Relaxed structures: SrGaBi

One point defect at a time was put into SrGaBi: Bi vacancy; Ga-on-Bi antisite. The perfect cell has 24 atoms. Its lattice was held, and the atoms relaxed.

SrGaBi (Pnma), relaxed in PBEsol:
{"group": "Pnma", "cell": {"a": 8.344, "b": 4.869, "c": 9.237}, "sites": [["Bi", "4c", 0.1717, 0.25, 0.8259], ["Ga", "4c", 0.001, 0.25, 0.5573], ["Sr", "4c", 0.1088, 0.25, 0.1797]]}

A neutral Bi vacancy in SrGaBi (Pnma), 24-atom cell, relaxed in r2SCAN:
23
Lattice="-8.4955 4.8971 0 8.4955 4.8971 0 0 -4.8971 -9.3326" pbc="T T T"
Ga 4.21 1.224 -8.862
Ga -4.143 1.224 -8.452
Bi -7.133 1.224 -7.684
Bi 1.335 1.224 -7.664
Sr -1.05 -1.136 -7.605
Sr -1.05 3.585 -7.605
Sr 3.223 -1.186 -6.427
Sr 3.223 3.634 -6.427
Bi 5.648 1.224 -6.315
Ga -0.299 1.224 -5.284
Ga -0.04 6.121 -5.198
Ga 0.053 -1.199 -4.111
Ga 0.053 3.648 -4.111
Sr -3.117 1.224 -3.172
Bi -5.619 3.614 -3.09
Bi 2.876 3.731 -3.09
Sr -3.275 6.121 -2.981
Sr 1.084 1.224 -1.656
Sr 0.979 6.121 -1.662
Bi -1.4 3.644 -1.601
Bi 7.095 3.702 -1.601
Ga 4.316 3.608 -0.552
Ga -4.179 3.738 -0.552

A neutral Bi vacancy in SrGaBi (Pnma), 24-atom cell, relaxed in PBEsol:
23
Lattice="-8.3436 4.8686 0 8.3436 4.8686 0 0 -4.8686 -9.2371" pbc="T T T"
Ga 4.151 1.217 -8.803
Ga -4.057 1.217 -8.376
Bi -7.024 1.217 -7.62
Bi 1.305 1.217 -7.59
Sr -1.057 -1.118 -7.505
Sr -1.057 3.553 -7.505
Sr 3.159 -1.187 -6.368
Sr 3.159 3.621 -6.368
Bi 5.532 1.217 -6.245
Ga -0.235 1.217 -5.188
Ga -0.034 6.086 -5.126
Ga 0.025 -1.204 -4.08
Ga 0.025 3.638 -4.08
Sr -3.032 1.217 -3.206
Bi -5.513 3.594 -3.074
Bi 2.831 3.709 -3.074
Sr -3.178 6.086 -2.947
Sr 1.091 1.217 -1.644
Bi -1.373 3.598 -1.564
Bi 6.971 3.705 -1.564
Sr 0.974 6.086 -1.643
Ga 4.211 3.577 -0.525
Ga -4.133 3.726 -0.525

A neutral Ga-on-Bi antisite in SrGaBi (Pnma), 24-atom cell, relaxed in r2SCAN:
24
Lattice="-8.4955 4.8971 0 8.4955 4.8971 0 0 -4.8971 -9.3326" pbc="T T T"
Ga 4.18 1.224 -8.771
Ga -3.965 1.224 -8.547
Sr -0.921 -1.202 -7.68
Bi -7.005 1.224 -7.709
Bi 1.45 1.224 -7.651
Sr -0.921 3.65 -7.68
Sr 3.331 -1.244 -6.331
Ga -2.822 1.224 -6.266
Bi 5.705 1.224 -6.31
Sr 3.331 3.692 -6.331
Ga -0.406 1.224 -5.367
Ga -0.029 6.121 -5.271
Ga 0.002 -1.191 -4.138
Ga 0.002 3.64 -4.138
Sr -3.291 1.224 -3.064
Bi -5.702 3.666 -3.015
Bi 2.793 3.68 -3.015
Sr -3.34 6.121 -2.983
Sr 0.929 1.224 -1.682
Bi -1.44 3.675 -1.651
Bi 7.055 3.671 -1.651
Sr 0.929 6.121 -1.656
Ga 4.314 3.645 -0.541
Ga -4.181 3.7 -0.541

A neutral Ga-on-Bi antisite in SrGaBi (Pnma), 24-atom cell, relaxed in PBEsol:
24
Lattice="-8.3436 4.8686 0 8.3436 4.8686 0 0 -4.8686 -9.2371" pbc="T T T"
Ga 4.126 1.217 -8.7
Ga -3.904 1.217 -8.494
Bi -6.889 1.217 -7.654
Sr -0.928 -1.195 -7.58
Bi 1.4 1.217 -7.556
Sr -0.928 3.629 -7.58
Sr 3.266 -1.239 -6.288
Sr 3.266 3.673 -6.288
Ga -2.788 1.217 -6.213
Bi 5.592 1.217 -6.234
Ga -0.387 1.217 -5.274
Ga -0.007 6.086 -5.194
Ga -0.002 -1.189 -4.1
Ga -0.002 3.624 -4.1
Sr -3.192 1.217 -3.051
Bi -5.584 3.631 -3.01
Bi 2.76 3.671 -3.01
Sr -3.255 6.086 -2.948
Sr 0.937 1.217 -1.682
Bi -1.406 3.65 -1.609
Bi 6.937 3.652 -1.609
Sr 0.936 6.086 -1.623
Ga 4.199 3.618 -0.525
Ga -4.145 3.685 -0.525
